Relaxed crystal structures

Li2SiF6 (P321), relaxed in r2SCAN:
{"group": "P321", "cell": {"a": 8.164, "c": 4.505}, "sites": [["Li", "3e", 0.3681, 0, 0], ["Li", "3f", 0.7028, 0, 0.5], ["Si", "1a", 0, 0, 0], ["Si", "2d", "1/3", "2/3", 0.5114], ["F", "6g", 0.0943, 0.197, 0.7869], ["F", "6g", 0.1372, 0.5823, 0.7261], ["F", "6g", 0.2261, 0.4697, 0.2972]]}

LiF (P63mc), relaxed in r2SCAN:
{"group": "P6_3mc", "cell": {"a": 3.082, "c": 4.785}, "sites": [["Li", "2b", "1/3", "2/3", 0], ["F", "2b", "1/3", "2/3", 0.39]]}

Li4HfF8 (Pnma), relaxed in r2SCAN:
{"group": "Pnma", "cell": {"a": 9.494, "b": 9.535, "c": 5.624}, "sites": [["Hf", "4c", 0.1355, 0.25, 0.1286], ["Li", "8d", 0.3975, 0.0809, 0.8706], ["Li", "8d", 0.3698, 0.0586, 0.3815], ["F", "8d", 0.0229, 0.1208, 0.8967], ["F", "8d", 0.2357, 0.0369, 0.1266], ["F", "8d", 0.0206, 0.1167, 0.3537], ["F", "4c", 0.288, 0.25, 0.38], ["F", "4c", 0.2894, 0.25, 0.8779]]}

Li3AlF6 (C2/m), relaxed in r2SCAN:
{"group": "C2/m", "cell": {"a": 5.066, "b": 8.476, "c": 4.78, "beta": 112.21}, "sites": [["Al", "2a", 0, 0, 0], ["Li", "2d", 0, 0.5, 0.5], ["Li", "4h", 0, 0.1801, 0.5], ["F", "4i", 0.7916, 0, 0.2296], ["F", "8j", 0.2289, 0.1483, 0.258]]}

Li14MgF16 (I4/mmm), relaxed in r2SCAN:
{"group": "I4/mmm", "cell": {"a": 8.019, "c": 8.11}, "sites": [["Mg", "2a", 0, 0, 0], ["Li", "4c", 0, 0.5, 0], ["Li", "8h", 0.2625, 0.2625, 0], ["Li", "16n", 0, 0.2513, 0.2626], ["F", "4e", 0, 0, 0.2378], ["F", "8i", 0.2452, 0, 0], ["F", "8j", 0.2356, 0.5, 0], ["F", "4d", 0, 0.5, 0.25], ["F", "8f", 0.25, 0.25, 0.25]]}
